Relaxed point defects in TiZr2GaC2 (P63/mmc)

Each is one defect in a periodic cell, named by the atoms that it adds and removes. Nearby atoms may have rearranged, and its site needn't be the most stable one. Unless it was free, the lattice is the bulk crystal's, which may come from another functional.

One Ga vacancy (C36Ga17Ti18Zr36), relaxed in r2SCAN:
107
Lattice="-9.782 0 0 4.891 -8.4715 0 0 0 19.0887" pbc="T T T"
Ti -1.65 -8.457 0.011
Ti 1.626 -8.457 0.011
Ti 4.879 -8.463 0.034
Ti -3.271 -5.649 0.011
Ti -0.012 -5.639 0.01
Ti 3.248 -5.648 0.011
Ti -1.634 -2.812 0.011
Ti 1.61 -2.812 0.011
C -3.278 -7.525 1.292
C -0.012 -7.517 1.252
C 3.255 -7.525 1.292
C -4.903 -4.723 1.259
C -1.639 -4.7 1.252
C 1.615 -4.7 1.252
C -6.555 -1.861 1.259
C -3.251 -1.862 1.258
C -0.012 -1.867 1.292
Zr -6.533 -3.756 2.446
Zr -3.273 -3.756 2.446
Zr -4.903 -0.933 2.446
Zr -4.903 -6.558 2.497
Zr -1.636 -6.577 2.476
Zr 1.613 -6.577 2.476
Zr -0.012 -3.763 2.476
Zr -8.144 -0.944 2.497
Zr -1.661 -0.944 2.496
Ga -1.48 -8.461 4.772
Ga 1.46 -8.462 4.772
Ga -0.011 -5.639 4.772
Ga -3.189 -5.501 4.772
Ga 3.167 -5.501 4.772
Ga -1.721 -2.954 4.772
Ga 1.697 -2.955 4.772
Ga -4.903 -2.814 4.772
Zr -4.903 -6.558 7.048
Zr -8.144 -0.944 7.047
Zr -1.661 -0.944 7.048
Zr -1.636 -6.577 7.068
Zr 1.613 -6.577 7.068
Zr -6.533 -3.756 7.098
Zr -3.273 -3.756 7.099
Zr -0.012 -3.763 7.068
Zr -4.903 -0.933 7.099
C -3.278 -7.525 8.252
C -0.012 -7.517 8.292
C 3.255 -7.525 8.253
C -4.903 -4.723 8.286
C -1.639 -4.7 8.292
C 1.615 -4.7 8.292
C -6.555 -1.861 8.286
C -3.251 -1.862 8.286
C -0.012 -1.867 8.253
Ti -1.65 -8.457 9.533
Ti 1.626 -8.457 9.534
Ti 4.879 -8.463 9.51
Ti -3.271 -5.649 9.533
Ti -0.012 -5.639 9.534
Ti 3.248 -5.648 9.533
Ti -1.634 -2.812 9.534
Ti 1.61 -2.812 9.533
Ti -4.903 -2.815 9.552
C -4.903 -6.584 10.78
C -1.644 -6.582 10.788
C 1.621 -6.582 10.788
C -6.531 -3.755 10.785
C -3.274 -3.755 10.785
C -0.012 -3.754 10.788
C -8.166 -0.931 10.78
C -4.903 -0.935 10.785
C -1.64 -0.931 10.78
Zr -3.275 -7.523 11.993
Zr -0.012 -7.523 11.996
Zr 3.251 -7.523 11.993
Zr -4.903 -4.7 11.995
Zr -1.643 -4.697 11.997
Zr 1.62 -4.697 11.997
Zr -6.535 -1.873 11.996
Zr -3.27 -1.873 11.996
Zr -0.012 -1.871 11.992
Ga -1.645 -8.465 14.316
Ga 1.622 -8.464 14.316
Ga 4.879 -8.465 14.316
Ga -3.28 -5.641 14.316
Ga -0.012 -5.642 14.316
Ga 3.257 -5.641 14.316
Ga -4.903 -2.818 14.316
Ga -1.64 -2.808 14.316
Ga 1.617 -2.807 14.316
Zr -3.275 -7.523 16.64
Zr -0.012 -7.523 16.637
Zr 3.251 -7.523 16.64
Zr -4.903 -4.7 16.638
Zr -1.643 -4.697 16.636
Zr 1.62 -4.697 16.636
Zr -6.535 -1.873 16.637
Zr -3.27 -1.873 16.637
Zr -0.012 -1.871 16.641
C -1.644 -6.582 17.845
C 1.621 -6.582 17.845
C -6.531 -3.755 17.848
C -3.274 -3.755 17.848
C -0.012 -3.754 17.845
C -4.903 -0.935 17.848
C -4.903 -6.584 17.853
C -8.166 -0.931 17.853
C -1.64 -0.931 17.853
Ti -4.903 -2.815 19.081
